Relaxed structures from a DFT study of the Ir2Si-terminated MnP-type IrSi(101) / 7 atomic planes of N-terminated rock-salt TiN(111) / Ir2Si-terminated MnP-type IrSi(101) junction

They can include metastable forms and reference structures, such as a clean host or a free molecule. Learned potentials proposed many of the starting structures, and made any amorphous part.

The stack (Ir96N56Si96Ti42), relaxed in r2SCAN under constraints:
290
Lattice="10.6633 0 0 2.5709 10.2032 0 0 0 46" pbc="T T F"
Ir 8.618 0.241 6.5
Ir 2.279 1.527 6.511
Ir 6.595 2.791 6.5
Ir 10.919 4.078 6.511
Ir 4.572 5.342 6.5
Ir 8.896 6.629 6.511
Ir 2.548 7.893 6.5
Ir 6.873 9.179 6.511
Si 10.549 1.719 6.714
Si 8.526 4.27 6.714
Si 6.503 6.821 6.714
Si 4.48 9.371 6.714
Si 4.74 1.365 7.24
Si 2.717 3.915 7.24
Si 11.357 6.466 7.24
Si 9.334 9.017 7.24
Si 7.28 1.259 8.22
Si 5.257 3.81 8.22
Si 3.234 6.361 8.22
Si 11.874 8.912 8.22
Si 1.472 0.905 8.746
Si 10.112 3.456 8.746
Si 8.089 6.006 8.746
Si 6.066 8.557 8.746
Ir 9.742 1.097 8.949
Ir 7.719 3.648 8.949
Ir 5.695 6.198 8.949
Ir 3.672 8.749 8.949
Ir 3.403 2.383 8.96
Ir 1.38 4.934 8.96
Ir 10.02 7.485 8.96
Ir 7.997 10.036 8.96
Ir 7.209 1.209 10.665
Ir 0.862 2.473 10.654
Ir 5.186 3.759 10.665
Ir 9.502 5.024 10.654
Ir 3.163 6.31 10.665
Ir 7.479 7.575 10.654
Ir 11.803 8.861 10.665
Ir 5.456 10.125 10.654
Si 4.816 1.401 10.868
Si 2.793 3.952 10.868
Si 11.433 6.502 10.868
Si 9.41 9.053 10.868
Si 9.671 1.046 11.394
Si 7.647 3.597 11.394
Si 5.624 6.148 11.394
Si 3.601 8.699 11.394
Si 10.18 3.484 12.346
Si 1.537 0.952 12.382
Si 8.17 6.016 12.411
Si 6.154 8.62 12.359
Si 6.348 0.495 12.848
Si 4.433 3.176 12.938
Si 2.359 5.687 12.905
Si 11.044 8.221 12.879
Ir 3.928 0.856 13.052
Ir 8.325 2.031 13.097
Ir 2.095 3.352 13.131
Ir 10.585 5.887 13.068
Ir 4.287 7.155 13.091
Ir 8.644 8.3 13.111
Ir 12.905 9.785 13.128
Ir 6.361 4.605 13.157
Ir 5.876 2.048 14.653
Ir 10.207 3.379 14.71
Ir 12.397 7.284 14.674
Ir 5.924 8.72 14.704
Ir 10.38 9.683 14.807
Ir 1.451 1.03 14.897
Si 5.862 6.365 14.873
Si 9.68 1.083 15.032
Ir 8.232 5.825 14.966
Si 3.624 8.802 14.994
Si 7.789 3.498 15.109
Ir 3.625 5.016 15.065
Si 3.927 0.794 15.474
Si 10.782 5.634 15.459
Si 8.466 8.25 15.528
Si 1.963 3.349 15.558
Si 4.608 3.253 16.273
Si 6.411 0.48 16.424
Si 11.067 8.208 16.462
Ir 6.854 2.615 17.135
Ir 5.576 5.467 17.074
Ir 2.63 8.358 17.131
Ir 7.081 9.403 17.14
Si 0.819 0.39 17.223
Ir 8.944 0.494 17.164
Ir 2.874 1.935 17.262
Ir 11.192 4.006 17.253
Si 3.282 6.056 17.289
Ir 9.761 6.541 17.298
Si 7.447 6.976 17.442
Si 5.072 7.914 17.38
Si 9.143 2.978 17.853
N 1.521 0.678 18.874
N 9.407 1.497 18.996
N 3.653 2.755 19.015
N 2.923 5.688 18.983
N 6.624 2.093 19.139
N 8.668 4.163 19.118
N 5.833 5.009 19.119
N 10.703 6.467 19.103
N 7.826 7.074 19.147
N 9.968 9.408 19.143
N 7.063 10.052 19.104
N 11.472 3.55 19.171
N 4.989 7.897 19.166
N 2.172 8.621 19.156
Ti 5.339 3.286 19.878
Ti 6.154 0.417 20.02
Ti 3.266 1.091 20.023
Ti 12.364 6.991 20.045
Ti 9.553 7.77 20.04
Ti 11.591 9.915 20.006
Ti 2.487 4.022 20.065
Ti 10.307 4.819 20.119
Ti 4.615 6.174 20.119
Ti 6.665 8.424 20.093
Ti 11.098 1.886 20.183
Ti 7.458 5.402 20.207
Ti 3.776 9.104 20.174
Ti 8.2 2.568 20.355
N 10.634 0.141 21.39
N 7.792 0.839 21.415
N 4.911 1.586 21.352
N 2.062 2.304 21.358
N 6.976 3.768 21.443
N 4.14 4.494 21.361
N 11.945 5.241 21.395
N 9.076 5.935 21.43
N 6.206 6.668 21.428
N 3.345 7.402 21.39
N 11.15 8.144 21.38
N 8.287 8.856 21.387
N 5.414 9.595 21.377
N 9.864 3.041 21.468
Ti 3.659 2.837 22.547
Ti 1.652 0.634 22.604
Ti 6.554 2.089 22.599
Ti 11.487 3.504 22.629
Ti 5.782 4.916 22.628
Ti 2.887 5.756 22.593
Ti 10.682 6.402 22.624
Ti 7.857 7.122 22.61
Ti 5.003 7.886 22.617
Ti 12.782 8.618 22.602
Ti 9.93 9.396 22.568
Ti 7.05 10.076 22.562
Ti 9.468 1.298 22.663
Ti 8.678 4.227 22.708
N 6.149 0.355 23.767
N 3.27 1.093 23.764
N 5.349 3.292 23.813
N 2.514 4.016 23.81
N 4.55 6.181 23.812
N 12.361 6.923 23.826
N 9.51 7.636 23.817
N 6.637 8.369 23.795
N 3.768 9.106 23.81
N 11.562 9.833 23.833
N 11.071 1.807 23.871
N 8.209 2.546 23.88
N 10.297 4.754 23.898
N 7.438 5.459 23.861
Ti 4.917 1.593 24.928
Ti 8.263 8.805 25.043
Ti 10.649 0.085 25.129
Ti 7.74 0.85 25.129
Ti 2.023 2.222 25.139
Ti 1.304 5.178 25.091
Ti 11.161 8.143 25.097
Ti 9.862 3.025 25.212
Ti 4.134 4.499 25.174
Ti 9.082 5.94 25.231
Ti 6.196 6.655 25.162
Ti 3.342 7.396 25.185
Ti 5.378 9.504 25.152
Ti 6.994 3.729 25.298
N 4.981 7.867 26.039
N 7.096 10.13 25.998
N 1.654 0.549 26.108
N 6.51 2.013 26.082
N 3.728 2.746 26.069
N 0.889 3.509 26.08
N 5.775 4.974 26.112
N 7.86 7.199 26.103
N 12.745 8.657 26.067
N 9.893 9.337 26.058
N 8.66 4.271 26.208
N 2.929 5.733 26.16
N 9.397 1.334 26.273
N 10.789 6.36 26.352
Si 4.806 0.012 27.697
Si 3.475 2.909 27.805
Si 9.749 9.309 27.847
Ir 2.511 0.485 27.994
Si 8.978 0.966 27.96
Ir 1.106 3.007 27.989
Ir 9.384 5.034 27.983
Ir 3.327 6.524 28.034
Si 11.484 6.596 28.002
Ir 6.656 1.542 28.136
Ir 5.373 4.364 28.08
Ir 7.751 7.809 28.072
Ir 12.186 8.857 28.077
Si 3.759 8.908 28.736
Si 5.823 6.547 28.766
Si 7.604 3.755 28.949
Si 10.273 3.625 29.676
Si 8.325 6.225 29.742
Si 6.306 8.989 29.658
Si 1.382 1.368 29.791
Ir 8.586 1.994 30.182
Si 4.466 3.556 30.193
Si 2.58 5.922 30.166
Si 11.179 8.393 30.217
Ir 4.005 1.221 30.301
Ir 10.811 5.964 30.313
Si 6.368 0.654 30.353
Ir 2.033 3.637 30.523
Ir 4.44 7.499 30.452
Ir 8.885 8.507 30.511
Ir 13.068 9.904 30.548
Ir 6.362 5 30.562
Ir 5.894 2.416 32.075
Ir 10.158 3.643 32.098
Ir 3.904 4.998 32.143
Ir 1.898 7.425 32.097
Ir 6.17 8.926 32.109
Ir 10.516 10.046 32.142
Ir 1.629 1.134 32.165
Ir 8.315 6.16 32.17
Si 9.866 1.308 32.321
Si 7.818 3.839 32.286
Si 3.766 8.992 32.346
Si 5.896 6.528 32.384
Si 4.07 1 32.819
Si 10.7 6.058 32.84
Si 2.061 3.536 32.889
Si 8.648 8.595 32.862
Si 6.613 0.866 33.835
Si 4.59 3.417 33.835
Si 2.567 5.968 33.835
Si 11.207 8.519 33.835
Si 0.804 0.512 34.36
Si 9.444 3.063 34.36
Si 7.421 5.613 34.36
Si 5.398 8.164 34.36
Ir 9.074 0.704 34.563
Ir 2.736 1.99 34.574
Ir 7.051 3.255 34.563
Ir 11.376 4.541 34.574
Ir 5.028 5.805 34.563
Ir 9.353 7.092 34.574
Ir 3.005 8.356 34.563
Ir 7.33 9.643 34.574
Ir 6.542 0.816 36.279
Ir 10.858 2.08 36.268
Ir 4.519 3.366 36.279
Ir 8.834 4.631 36.268
Ir 2.496 5.917 36.279
Ir 6.811 7.182 36.268
Ir 11.136 8.468 36.279
Ir 4.788 9.732 36.268
Si 4.149 1.008 36.483
Si 2.126 3.559 36.483
Si 10.766 6.109 36.483
Si 8.743 8.66 36.483
Si 9.003 0.653 37.008
Si 6.98 3.204 37.008
Si 4.957 5.755 37.008
Si 2.934 8.306 37.008
Si 0.88 0.548 37.989
Si 9.52 3.099 37.989
Si 7.497 5.649 37.989
Si 5.474 8.2 37.989
Si 5.735 0.193 38.514
Si 3.711 2.744 38.514
Si 1.688 5.295 38.514
Si 10.329 7.846 38.514
Ir 3.341 0.385 38.717
Ir 7.666 1.672 38.728
Ir 1.318 2.936 38.717
Ir 5.643 4.223 38.728
Ir 9.958 5.487 38.717
Ir 3.62 6.773 38.728
Ir 7.935 8.038 38.717
Ir 12.26 9.324 38.728

The stack (Ir96N56Si96Ti42), relaxed in r2SCAN under constraints:
290
Lattice="10.6633 0 0 2.5709 10.2032 0 0 0 46" pbc="T T F"
Ir 6.536 0.954 6.5
Ir 10.861 2.241 6.511
Ir 4.513 3.505 6.5
Ir 8.838 4.792 6.511
Ir 2.49 6.056 6.5
Ir 6.815 7.342 6.511
Ir 11.13 8.607 6.5
Ir 4.792 9.893 6.511
Si 8.468 2.433 6.714
Si 6.445 4.984 6.714
Si 4.422 7.534 6.714
Si 13.062 10.085 6.714
Si 2.659 2.078 7.24
Si 11.299 4.629 7.24
Si 9.276 7.18 7.24
Si 7.253 9.731 7.24
Si 5.199 1.973 8.22
Si 3.176 4.524 8.22
Si 11.816 7.074 8.22
Si 9.793 9.625 8.22
Si 10.054 1.618 8.746
Si 8.03 4.169 8.746
Si 6.007 6.72 8.746
Si 3.984 9.271 8.746
Ir 7.66 1.811 8.949
Ir 5.637 4.361 8.949
Ir 3.614 6.912 8.949
Ir 12.254 9.463 8.949
Ir 3.345 0.546 8.96
Ir 1.322 3.097 8.96
Ir 9.962 5.648 8.96
Ir 7.939 8.199 8.96
Ir 0.803 0.636 10.654
Ir 5.128 1.922 10.665
Ir 9.444 3.187 10.654
Ir 3.105 4.473 10.665
Ir 7.42 5.738 10.654
Ir 11.745 7.024 10.665
Ir 5.397 8.288 10.654
Ir 9.722 9.575 10.665
Si 2.735 2.114 10.868
Si 11.375 4.665 10.868
Si 9.352 7.216 10.868
Si 7.329 9.767 10.868
Si 7.589 1.76 11.394
Si 5.566 4.311 11.394
Si 3.543 6.862 11.394
Si 12.183 9.413 11.394
Si 6.067 6.738 12.334
Si 10.151 1.685 12.376
Si 8.095 4.218 12.392
Si 4.067 9.286 12.388
Si 4.363 1.285 12.885
Si 2.237 3.758 12.855
Si 10.967 6.441 12.941
Si 8.944 8.978 12.912
Ir 8.294 0.231 13.096
Ir 1.961 1.371 13.118
Ir 6.235 2.853 13.133
Ir 10.476 4.114 13.066
Ir 4.219 5.276 13.09
Ir 8.628 6.638 13.125
Ir 2.224 7.861 13.137
Ir 6.542 9.138 13.05
Ir 5.714 0.385 14.703
Ir 9.92 1.753 14.743
Ir 1.746 5.289 14.673
Ir 6.088 6.654 14.694
Ir 3.709 2.76 14.794
Ir 4.161 9.055 14.817
Ir 7.979 4.303 14.913
Si 12.447 9.599 14.906
Si 7.623 1.883 15.034
Si 3.651 6.74 15.039
Ir 10.199 8.29 15.033
Si 5.543 4.372 15.064
Si 6.728 8.906 15.429
Si 10.457 4.048 15.509
Si 8.525 6.646 15.544
Si 1.837 1.251 15.576
Si 11.169 6.54 16.301
Si 4.349 1.369 16.544
Si 2.314 3.742 16.457
Ir 2.732 5.958 17.136
Ir 12.091 8.74 17.114
Ir 6.584 1.414 17.163
Ir 11.066 2.465 17.177
Ir 4.811 3.812 17.196
Ir 7.053 7.272 17.228
Ir 5.557 9.755 17.211
Si 7.322 3.668 17.252
Ir 9.363 5.282 17.267
Si 9.786 9.318 17.273
Si 9.034 0.976 17.419
Si 4.665 7.358 17.451
Si 0.715 0.068 17.569
N 8 3.867 18.924
N 9.353 8.951 18.972
N 10.904 3.074 19.14
N 5.171 4.582 19.098
N 2.307 5.347 19.113
N 10.101 6.031 19.05
N 7.221 6.79 19.14
N 6.395 9.718 19.123
N 8.885 0.952 19.205
N 6.001 1.647 19.191
N 3.106 2.394 19.223
N 4.411 7.52 19.175
N 12.2 8.294 19.177
N 0.976 0.203 19.266
Ti 3.513 4.059 20.033
Ti 11.316 4.784 20.04
Ti 10.548 7.667 20.044
Ti 7.667 8.477 19.968
Ti 7.175 0.471 20.12
Ti 4.305 1.177 20.108
Ti 1.478 1.941 20.124
Ti 6.361 3.355 20.137
Ti 8.445 5.546 20.053
Ti 5.592 6.222 20.147
Ti 2.702 6.967 20.053
Ti 9.254 2.633 20.207
Ti 4.838 9.199 20.218
Ti 12.579 9.885 20.275
N 7.615 2.135 21.423
N 4.75 2.889 21.424
N 1.881 3.63 21.425
N 9.702 4.355 21.371
N 6.827 5.054 21.376
N 3.936 5.809 21.415
N 11.749 6.546 21.397
N 8.903 7.282 21.364
N 6.038 8.006 21.421
N 8.109 10.158 21.42
N 2.677 0.707 21.471
N 10.473 1.445 21.5
N 3.154 8.72 21.5
N 10.954 9.452 21.48
Ti 8.057 3.842 22.572
Ti 5.142 4.589 22.589
Ti 2.288 5.335 22.613
Ti 10.104 6.001 22.602
Ti 7.248 6.8 22.551
Ti 4.367 7.516 22.649
Ti 9.333 8.94 22.615
Ti 6.492 9.686 22.639
Ti 1.035 0.252 22.705
Ti 8.815 0.961 22.72
Ti 6.002 1.705 22.678
Ti 3.12 2.409 22.665
Ti 10.904 3.135 22.661
Ti 12.182 8.241 22.708
N 6.381 3.336 23.82
N 8.505 5.568 23.756
N 5.591 6.311 23.762
N 10.535 7.746 23.848
N 7.68 8.475 23.823
N 7.189 0.451 23.906
N 4.328 1.194 23.871
N 1.461 1.937 23.898
N 9.261 2.646 23.897
N 3.545 4.116 23.862
N 11.325 4.847 23.859
N 2.725 7.049 23.877
N 4.82 9.219 23.852
N 12.611 9.936 23.928
Ti 6.87 5.03 24.776
Ti 1.915 3.662 25.102
Ti 9.688 4.35 25.143
Ti 3.924 5.852 25.077
Ti 8.847 7.301 25.145
Ti 6.018 8.014 25.096
Ti 5.555 0.044 25.206
Ti 2.697 0.799 25.167
Ti 10.516 1.442 25.221
Ti 7.637 2.205 25.248
Ti 11.747 6.543 25.197
Ti 4.781 2.967 25.292
Ti 3.181 8.734 25.271
Ti 10.957 9.541 25.272
N 7.203 6.672 26.026
N 8.004 3.937 26.084
N 5.278 4.713 26.12
N 2.293 5.361 26.092
N 10.034 6.034 26.126
N 4.438 7.478 26.141
N 9.277 8.92 26.136
N 1.074 0.206 26.156
N 8.853 0.983 26.244
N 5.96 1.67 26.173
N 3.128 2.453 26.19
N 6.434 9.682 26.16
N 12.175 8.27 26.311
N 10.943 3.146 26.367
Si 6.317 5.676 27.16
Si 9.822 6.098 27.911
Si 6.219 9.824 27.91
Ir 9.593 1.763 28.022
Si 0.981 3.349 28.037
Si 11.752 7.92 28.019
Ir 3.465 3.232 28.098
Ir 7.952 4.358 28.089
Ir 1.684 5.622 28.104
Ir 5.241 7.484 28.057
Ir 9.536 8.563 28.128
Ir 3.809 9.942 28.077
Ir 5.582 1.074 28.155
Si 3.86 5.757 28.837
Si 5.968 3.255 28.923
Si 7.806 0.481 28.998
Si 6.637 5.866 29.742
Si 10.427 0.386 29.758
Si 8.511 2.907 29.86
Si 4.074 8.326 29.873
Si 2.749 2.683 30.235
Si 11.309 5.151 30.227
Si 4.616 0.321 30.256
Si 9.019 7.671 30.285
Ir 11.312 8.969 30.319
Ir 10.969 2.738 30.398
Ir 6.639 8.228 30.417
Ir 4.578 4.312 30.476
Ir 8.988 5.285 30.512
Ir 2.187 0.403 30.602
Ir 2.501 6.68 30.623
Ir 6.559 1.684 30.653
Ir 10.323 0.404 32.187
Ir 4.062 1.771 32.205
Ir 8.473 2.911 32.248
Ir 2.036 4.199 32.167
Ir 6.319 5.665 32.176
Ir 10.606 6.805 32.183
Ir 4.289 8.12 32.247
Ir 8.622 9.342 32.151
Si 7.98 0.567 32.37
Si 6.039 3.278 32.431
Si 3.916 5.762 32.409
Si 12.541 8.268 32.407
Si 10.852 2.827 32.912
Si 8.775 5.355 32.907
Si 6.764 7.962 32.888
Si 2.205 0.306 32.961
Si 4.727 0.179 33.903
Si 2.704 2.73 33.903
Si 11.344 5.281 33.903
Si 9.321 7.831 33.903
Si 7.558 2.375 34.428
Si 5.535 4.926 34.428
Si 3.512 7.477 34.428
Si 12.152 10.028 34.428
Ir 7.188 0.017 34.632
Ir 0.849 1.303 34.643
Ir 5.165 2.567 34.632
Ir 9.49 3.854 34.643
Ir 3.142 5.118 34.632
Ir 7.466 6.405 34.643
Ir 11.782 7.669 34.632
Ir 5.443 8.955 34.643
Ir 4.656 0.129 36.348
Ir 8.971 1.393 36.337
Ir 2.633 2.679 36.348
Ir 6.948 3.944 36.337
Ir 11.273 5.23 36.348
Ir 4.925 6.495 36.337
Ir 9.25 7.781 36.348
Ir 2.902 9.045 36.337
Si 2.263 0.321 36.551
Si 10.903 2.871 36.551
Si 8.88 5.422 36.551
Si 6.856 7.973 36.551
Si 5.094 2.517 37.076
Si 3.071 5.068 37.076
Si 11.711 7.619 37.076
Si 9.688 10.169 37.076
Si 7.634 2.411 38.057
Si 5.611 4.962 38.057
Si 3.588 7.513 38.057
Si 12.228 10.064 38.057
Si 1.825 2.057 38.583
Si 10.465 4.608 38.583
Si 8.442 7.159 38.583
Si 6.419 9.709 38.583
Ir 5.78 0.985 38.797
Ir 10.095 2.249 38.786
Ir 3.757 3.535 38.797
Ir 8.072 4.8 38.786
Ir 1.733 6.086 38.797
Ir 6.049 7.351 38.786
Ir 10.374 8.637 38.797
Ir 4.026 9.901 38.786

The stack (Ir95N56Si95Ti42), relaxed in r2SCAN under constraints:
288
Lattice="10.6633 0 0 2.5709 10.2032 0 0 0 46" pbc="T T F"
Ir 5.678 0.813 6.5
Ir 10.003 2.099 6.511
Ir 3.655 3.363 6.5
Ir 7.98 4.65 6.511
Ir 1.632 5.914 6.5
Ir 5.956 7.201 6.511
Ir 10.272 8.465 6.5
Ir 3.933 9.751 6.511
Si 7.609 2.291 6.714
Si 5.586 4.842 6.714
Si 3.563 7.393 6.714
Si 12.203 9.943 6.714
Si 1.801 1.937 7.24
Si 10.441 4.487 7.24
Si 8.418 7.038 7.24
Si 6.395 9.589 7.24
Si 4.341 1.831 8.22
Si 2.318 4.382 8.22
Si 10.958 6.933 8.22
Si 8.935 9.483 8.22
Si 9.195 1.477 8.746
Si 7.172 4.027 8.746
Si 5.149 6.578 8.746
Si 3.126 9.129 8.746
Ir 6.802 1.669 8.949
Ir 4.779 4.219 8.949
Ir 2.756 6.77 8.949
Ir 11.396 9.321 8.949
Ir 2.486 0.404 8.96
Ir 11.127 2.955 8.96
Ir 9.103 5.506 8.96
Ir 7.08 8.057 8.96
Ir 10.608 0.494 10.654
Ir 4.27 1.781 10.665
Ir 8.585 3.045 10.654
Ir 2.247 4.331 10.665
Ir 6.562 5.596 10.654
Ir 10.887 6.882 10.665
Ir 4.539 8.147 10.654
Ir 8.864 9.433 10.665
Si 1.876 1.973 10.868
Si 10.517 4.523 10.868
Si 8.493 7.074 10.868
Si 6.47 9.625 10.868
Si 6.731 1.618 11.394
Si 4.708 4.169 11.394
Si 2.685 6.72 11.394
Si 11.325 9.271 11.394
Si 3.178 9.138 12.325
Si 9.286 1.506 12.41
Si 7.253 4.087 12.359
Si 5.224 6.628 12.386
Si 10.034 6.188 12.847
Si 3.488 1.17 12.901
Si 1.461 3.662 12.893
Si 8.08 8.847 12.944
Ir 7.429 0.088 13.143
Ir 1.073 1.292 13.072
Ir 5.385 2.64 13.094
Ir 9.74 3.823 13.121
Ir 3.359 5.215 13.119
Ir 7.63 6.524 13.059
Ir 12.004 7.69 13.092
Ir 5.726 9.06 13.143
Ir 2.836 2.734 14.692
Ir 7.028 4.192 14.712
Ir 9.569 7.705 14.688
Ir 3.194 9.026 14.724
Ir 9.278 1.36 14.908
Si 6.923 1.834 14.897
Ir 11.458 5.185 14.866
Ir 5.159 6.657 14.894
Ir 4.734 0.464 15.047
Si 4.724 4.246 15.026
Si 2.729 6.688 14.974
Si 11.383 9.256 15.03
Si 1.205 1.098 15.465
Si 7.615 6.453 15.485
Si 9.537 3.743 15.554
Si 5.635 9.025 15.582
Si 8.297 8.917 16.294
Si 1.464 3.623 16.441
Si 10.064 6.179 16.498
Si 2.263 8.506 16.857
Ir 6.62 0.923 17.101
Ir 3.687 3.813 17.153
Ir 8.143 4.876 17.174
Si 4.473 6.062 17.245
Ir 2.024 6.219 17.221
Ir 10.589 8.324 17.204
Si 4.322 1.503 17.281
Ir 10.792 1.984 17.288
Ir 6.55 7.601 17.262
Ir 4.165 9.664 17.273
Si 6.128 3.369 17.402
Si 8.487 2.451 17.479
N 5.125 6.281 18.915
N 3.9 1.098 18.96
N 7.237 8.367 19.049
N 6.789 0.403 19.149
N 1.013 1.867 19.111
N 10.117 7.67 19.139
N 8.799 2.511 19.191
N 5.999 3.312 19.188
N 3.137 3.99 19.176
N 10.915 4.78 19.204
N 8.041 5.446 19.154
N 2.324 6.903 19.157
N 4.356 9.125 19.178
N 12.166 9.859 19.208
Ti 8.896 8.905 20.004
Ti 6.032 9.621 20.02
Ti 0.576 0.186 20.064
Ti 5.588 1.587 20.106
Ti 2.665 2.35 20.124
Ti 10.518 3.145 20.079
Ti 4.733 4.513 20.101
Ti 1.883 5.252 20.078
Ti 9.708 6.002 20.083
Ti 6.828 6.702 20.051
Ti 11.766 8.212 20.077
Ti 8.416 0.832 20.228
Ti 7.642 3.831 20.201
Ti 3.932 7.455 20.201
N 2.243 0.622 21.378
N 7.18 2.068 21.448
N 4.324 2.806 21.403
N 1.453 3.529 21.432
N 9.263 4.263 21.448
N 6.382 5.002 21.422
N 3.535 5.715 21.429
N 8.457 7.175 21.396
N 5.608 7.886 21.376
N 10.533 9.34 21.436
N 7.677 10.086 21.374
N 10.055 1.346 21.465
N 11.337 6.442 21.473
N 2.719 8.609 21.452
Ti 6.773 0.347 22.633
Ti 3.878 1.107 22.57
Ti 1.014 1.803 22.629
Ti 8.826 2.537 22.646
Ti 5.952 3.254 22.632
Ti 3.083 4.031 22.632
Ti 8.053 5.508 22.647
Ti 5.211 6.215 22.629
Ti 7.218 8.395 22.585
Ti 4.422 9.131 22.622
Ti 10.88 4.711 22.662
Ti 2.32 6.888 22.674
Ti 10.077 7.676 22.655
Ti 12.218 9.768 22.678
N 5.536 1.579 23.792
N 2.667 2.307 23.808
N 7.603 3.768 23.824
N 4.749 4.519 23.807
N 6.814 6.71 23.84
N 8.898 8.839 23.84
N 6.042 9.584 23.815
N 0.61 0.136 23.853
N 8.416 0.837 23.855
N 10.492 3.043 23.867
N 1.866 5.234 23.881
N 9.671 5.963 23.881
N 3.958 7.398 23.862
N 11.766 8.137 23.898
Ti 7.673 10.067 24.962
Ti 2.27 0.551 25.086
Ti 10.054 1.356 25.13
Ti 4.331 2.757 25.133
Ti 9.185 4.302 25.142
Ti 11.291 6.457 25.13
Ti 7.167 2.046 25.174
Ti 1.451 3.545 25.212
Ti 6.364 4.895 25.167
Ti 3.598 5.703 25.192
Ti 8.43 7.127 25.197
Ti 2.804 8.638 25.227
Ti 5.588 7.892 25.25
Ti 10.576 9.348 25.306
N 6.735 0.352 26.04
N 3.914 1.089 26.048
N 5.938 3.231 26.043
N 3.115 4.03 26.014
N 8.825 2.553 26.069
N 7.983 5.484 26.148
N 10.033 7.624 26.142
N 4.421 9.142 26.076
N 10.805 4.693 26.221
N 5.232 6.18 26.156
N 2.41 6.963 26.242
N 12.251 9.889 26.173
N 1.15 1.769 26.325
N 7.159 8.509 26.37
Ir 6.53 5.858 27.816
Ir 10.63 0.35 27.871
Ir 4.408 1.719 27.919
Si 1.961 1.963 27.933
Si 2.215 6.531 27.934
Si 6.973 9.423 27.888
Ir 8.767 3.03 27.984
Ir 2.719 4.203 28.024
Si 10.99 4.873 27.968
Ir 10.686 7.331 28.005
Ir 9.309 9.923 27.956
Si 4.973 4.401 28.584
Si 6.987 1.853 28.753
Si 11.56 9.319 28.955
Si 7.51 4.386 29.453
Si 3.57 9.136 29.464
Si 9.597 1.612 29.584
Si 5.381 6.744 29.595
Si 8.439 8.953 30.035
Si 3.752 1.23 30.099
Si 1.64 3.7 30.126
Ir 9.962 4.156 30.126
Si 10.23 6.476 30.116
Ir 12.563 7.559 30.113
Ir 5.944 8.998 30.068
Ir 1.38 1.272 30.195
Ir 5.573 2.881 30.26
Ir 7.826 6.689 30.3
Ir 3.646 5.24 30.418
Ir 7.64 0.316 30.463
Ir 5.129 0.288 31.924
Ir 7.447 4.176 31.936
Ir 11.706 5.418 31.933
Ir 3.439 9.139 31.941
Ir 9.523 1.647 31.979
Ir 3.104 2.784 31.967
Ir 5.391 6.74 32.018
Ir 9.758 7.973 31.981
Si 11.724 9.433 32.134
Si 7.081 1.847 32.229
Si 5.045 4.358 32.201
Si 3.012 6.824 32.198
Si 1.249 1.388 32.682
Si 9.901 3.985 32.668
Si 7.863 6.523 32.696
Si 5.878 9.084 32.688
Si 3.807 1.318 33.675
Si 1.784 3.868 33.675
Si 10.424 6.419 33.675
Si 8.401 8.97 33.675
Si 8.661 0.963 34.201
Si 6.638 3.514 34.201
Si 4.615 6.065 34.201
Si 2.592 8.616 34.201
Ir 6.268 1.155 34.404
Ir 10.592 2.442 34.415
Ir 4.245 3.706 34.404
Ir 8.569 4.993 34.415
Ir 2.222 6.257 34.404
Ir 6.546 7.543 34.415
Ir 10.862 8.808 34.404
Ir 4.523 10.094 34.415
Ir 3.736 1.267 36.12
Ir 8.051 2.532 36.109
Ir 1.712 3.818 36.12
Ir 6.028 5.082 36.109
Ir 10.353 6.369 36.12
Ir 4.005 7.633 36.109
Ir 8.329 8.92 36.12
Ir 12.645 10.184 36.109
Si 1.342 1.459 36.324
Si 9.982 4.01 36.324
Si 7.959 6.561 36.324
Si 5.936 9.112 36.324
Si 6.197 1.105 36.849
Si 4.174 3.656 36.849
Si 2.15 6.207 36.849
Si 10.791 8.757 36.849
Si 8.737 0.999 37.83
Si 6.714 3.55 37.83
Si 4.691 6.101 37.83
Si 2.668 8.652 37.83
Si 2.928 0.645 38.355
Si 0.905 3.196 38.355
Si 9.545 5.747 38.355
Si 7.522 8.297 38.355
Ir 0.535 0.837 38.558
Ir 4.859 2.123 38.569
Ir 9.175 3.388 38.558
Ir 2.836 4.674 38.569
Ir 7.152 5.939 38.558
Ir 11.476 7.225 38.569
Ir 5.129 8.489 38.558
Ir 9.453 9.776 38.569
